Relaxed surfaces of Y2Si3 (Cmcm)

Miller indices refer to the conventional cell with roughly a = 4.2 Å, b = 24.6 Å, c = 3.9 Å. A slab's termination, or an adsorbate's site, needn't be the most stable one. Unless it was free, the lattice is the bulk crystal's, which may come from another functional.

A (131) slab (24 Si and 16 Y atoms), relaxed in r2SCAN:
40
Lattice="5.7216 0 0 1.197 12.9823 0 0 0 24.571" pbc="T T F"
Si 3.685 3.24 7.614
Si 3.734 12.282 7.677
Y 0.767 3.948 7.892
Si 2.29 8.573 7.939
Y 5.171 0.469 8.298
Si 2.232 1.528 8.357
Si 2.05 10.839 8.37
Y 5.007 9.725 8.483
Y 3.604 6.135 8.626
Si 0.701 6.905 8.612
Si 1.007 2.381 10.366
Si 6.698 11.373 10.463
Y 3.824 3.042 10.558
Si 5.233 7.619 10.651
Y 3.711 12.468 10.836
Y 2.324 8.774 11.047
Si 5.337 0.604 11.211
Y 0.972 5.23 11.289
Si 5.146 9.848 11.342
Si 3.818 5.845 11.491
Si 4.035 1.48 13.08
Si 3.903 10.459 13.229
Y 1.159 2.096 13.282
Si 2.515 6.721 13.36
Y 6.725 11.533 13.524
Y 5.338 7.84 13.735
Si 3.816 12.689 13.92
Y 4.028 4.284 14.013
Si 2.352 8.935 14.108
Si 1.124 4.944 14.205
Y 4.248 1.191 15.945
Si 1.43 0.42 15.959
Y 4.043 10.583 16.088
Si 5.621 5.797 16.214
Si 1.278 9.469 16.201
Y 2.681 6.857 16.273
Si 6.759 11.734 16.632
Y 1.363 3.377 16.679
Si 5.316 8.026 16.894
Si 4.167 4.085 16.957

A (010) slab (6 Si and 4 Y atoms), relaxed in r2SCAN:
10
Lattice="3.9342 0 0 0 4.1544 0 0 0 25.2278" pbc="T T F"
Y 0.984 0 7.682
Si 2.951 2.077 8.133
Si 0.984 2.077 9.655
Y 2.951 0 10.91
Si 0.984 2.077 11.997
Si 2.951 2.077 13.231
Y 0.984 0 14.318
Si 2.951 2.077 15.573
Si 0.984 2.077 17.095
Y 2.951 0 17.546

A (001) slab (18 Si and 12 Y atoms), relaxed in r2SCAN:
30
Lattice="4.1544 0 0 2.0772 12.2548 0 0 0 25.1356" pbc="T T F"
Si 2.077 11.703 7.492
Si 4.155 3.991 7.631
Y 4.154 7.246 7.641
Si 2.077 9.295 7.583
Y 2.077 1.709 7.799
Si 2.077 7.905 9.547
Y 4.155 10.469 9.535
Si 4.155 0.507 9.574
Y 2.078 4.95 9.585
Si 4.155 2.862 9.666
Si 2.077 9.319 11.528
Y 2.078 1.68 11.618
Si 4.155 4.294 11.614
Y 4.154 7.252 11.559
Si 2.077 11.623 11.585
Si 2.077 7.961 13.522
Y 4.154 10.575 13.518
Si 4.154 0.632 13.551
Si 4.154 2.936 13.607
Y 2.078 5.002 13.576
Si 2.077 9.393 15.469
Y 2.077 1.786 15.6
Si 4.155 4.35 15.589
Y 4.154 7.305 15.551
Si 2.077 11.747 15.561
Y 4.154 10.546 17.337
Y 2.077 5.009 17.494
Si 2.077 8.264 17.505
Si 4.155 0.552 17.643
Si 4.154 2.96 17.552

A (111) slab (24 Si and 16 Y atoms), relaxed in r2SCAN with the first 15 atoms held:
40
Lattice="5.7216 0 0 -1.5082 12.3377 0 0 0 26.0778" pbc="T T F"
Y 0.988 6.663 10.829
Si 3.848 7.285 10.902
Si 3.848 12.191 11.473
Y 2.496 0.94 11.6
Si 5.357 2.146 11.741
Si 2.496 8.539 12.486
Y -0.365 9.744 12.626
Si 2.496 10.831 12.753
Si 4.004 3.399 13.325
Y 1.143 4.021 13.397
Y 4.004 6.332 13.667
Si 1.143 6.955 13.739
Si 1.143 11.86 14.311
Y 5.512 0.609 14.438
Si 2.651 1.815 14.578
Si 3.687 3.952 7.646
Y 0.76 4.731 7.817
Y 3.624 6.94 8.049
Si 0.831 7.724 8.059
Si 2.504 0.117 8.521
Si 2.24 2.44 8.746
Y 5.171 1.388 8.912
Si -0.576 8.903 9.542
Si -0.607 11.254 9.686
Y 2.276 10.074 9.842
Si 0.996 3.689 10.51
Y 3.821 4.378 10.581
Si -0.228 8.217 15.28
Y 2.616 9.411 15.424
Si -0.315 10.532 15.569
Y 4.222 3.69 16.211
Si 1.402 2.954 16.367
Y 1.345 6.018 16.494
Si 4.235 6.712 16.74
Y 2.803 0.265 17.117
Si 4.216 11.527 17.389
Si -0.152 1.499 17.451
Si 2.729 7.938 18.14
Y -0.115 9.064 18.066
Si 2.629 10.236 18.482

A (131) slab with N added as an adsorbate (1 N, 18 Si and 12 Y atoms), relaxed in RPBE with the first 15 atoms held:
31
Lattice="5.7633 0 0 1.2284 13.0926 0 0 0 21.9169" pbc="T T F"
Si 3.711 3.27 6.378
Si 3.75 12.379 6.432
Y 0.764 3.987 6.657
Si 2.305 8.637 6.654
Y 5.177 0.472 7.071
Si 2.224 1.543 7.105
Si 2.025 10.925 7.105
Y 5.027 9.812 7.237
Y 3.629 6.189 7.377
Si 0.712 6.966 7.356
Si 1.007 2.415 9.145
Si 6.719 11.475 9.254
Y 3.852 3.079 9.35
Si 5.245 7.706 9.413
Y 3.736 12.603 9.615
Y 2.313 8.886 9.788
Si 5.319 0.626 9.955
Si 5.104 9.974 10.133
Y 0.967 5.234 10.346
Si 3.816 5.918 10.312
Si 4.045 1.325 11.989
Y 1.123 2.01 12.03
Si 3.987 10.543 12.22
Y 6.752 11.656 12.154
Si 2.619 7.002 12.31
Y 5.384 7.983 12.338
N 1.423 4.074 12.601
Y 3.722 4.381 12.768
Si 3.766 12.76 12.856
Si 2.283 9.182 13.061
Si 0.998 5.594 13.387

A (131) slab with N added as an adsorbate (1 N, 18 Si and 12 Y atoms), relaxed in RPBE with the first 15 atoms held:
31
Lattice="5.7633 0 0 1.2284 13.0926 0 0 0 21.9169" pbc="T T F"
Si 3.711 3.27 6.378
Si 3.75 12.379 6.432
Y 0.764 3.987 6.657
Si 2.305 8.637 6.654
Y 5.177 0.472 7.071
Si 2.224 1.543 7.105
Si 2.025 10.925 7.105
Y 5.027 9.812 7.237
Y 3.629 6.189 7.377
Si 0.712 6.966 7.356
Si 1.007 2.415 9.145
Si 6.719 11.475 9.254
Y 3.852 3.079 9.35
Si 5.245 7.706 9.413
Y 3.736 12.603 9.615
Y 2.305 8.86 9.795
Si 5.349 0.618 9.937
Y 0.956 5.32 10.043
Si 5.088 9.965 10.144
Si 3.793 5.991 10.265
Y 1.34 2.214 11.993
N 3.584 2.659 11.992
Si 4.185 1.031 12.055
Si 2.524 6.912 12.236
Y 6.737 11.594 12.169
Y 5.375 7.92 12.33
Si 3.956 10.491 12.255
Y 4.024 4.573 12.833
Si 3.669 12.716 12.839
Si 1.092 5.204 13.062
Si 2.258 9.1 13.066

A (131) slab with N added as an adsorbate (1 N, 18 Si and 12 Y atoms), relaxed in RPBE with the first 15 atoms held:
31
Lattice="5.7633 0 0 1.2284 13.0926 0 0 0 21.9169" pbc="T T F"
Si 3.711 3.27 6.378
Si 3.75 12.379 6.432
Y 0.764 3.987 6.657
Si 2.305 8.637 6.654
Y 5.177 0.472 7.071
Si 2.224 1.543 7.105
Si 2.025 10.925 7.105
Y 5.027 9.812 7.237
Y 3.629 6.189 7.377
Si 0.712 6.966 7.356
Si 1.007 2.415 9.145
Si 6.719 11.475 9.254
Y 3.852 3.079 9.35
Si 5.245 7.706 9.413
Y 3.736 12.603 9.615
Y 2.307 8.859 9.777
Si 5.342 0.641 9.997
Y 0.965 5.273 9.997
Si 5.116 9.954 10.172
Si 3.829 5.897 10.266
Y 1.193 2.132 12.029
Si 4.113 1.34 12.052
Si 2.508 6.837 12.051
Y 6.793 11.616 12.174
Si 4.018 10.492 12.295
Y 5.339 7.737 12.497
Si 3.743 12.781 12.768
Y 4.061 4.448 12.89
Si 2.326 9.025 13.006
Si 1.191 5.023 13.095
N 5.53 5.83 13.686

A (131) slab (18 Si and 12 Y atoms), relaxed in RPBE with the first 15 atoms held:
30
Lattice="5.7633 0 0 1.2284 13.0926 0 0 0 21.9169" pbc="T T F"
Si 3.711 3.27 6.378
Si 3.75 12.379 6.432
Y 0.764 3.987 6.657
Si 2.305 8.637 6.654
Y 5.177 0.472 7.071
Si 2.224 1.543 7.105
Si 2.025 10.925 7.105
Y 5.027 9.812 7.237
Y 3.629 6.189 7.377
Si 0.712 6.966 7.356
Si 1.007 2.415 9.145
Si 6.719 11.475 9.254
Y 3.852 3.079 9.35
Si 5.245 7.706 9.413
Y 3.736 12.603 9.615
Y 2.311 8.834 9.8
Si 5.339 0.64 10.002
Y 0.966 5.265 10.07
Si 5.092 9.965 10.161
Si 3.814 5.928 10.271
Y 1.189 2.153 12.043
Si 4.103 1.369 12.05
Y 6.783 11.623 12.179
Si 2.598 6.798 12.311
Y 5.405 7.871 12.34
Si 4.017 10.506 12.306
Y 4.059 4.356 12.761
Si 3.739 12.793 12.771
Si 1.112 5.075 13.043
Si 2.294 9.052 12.994
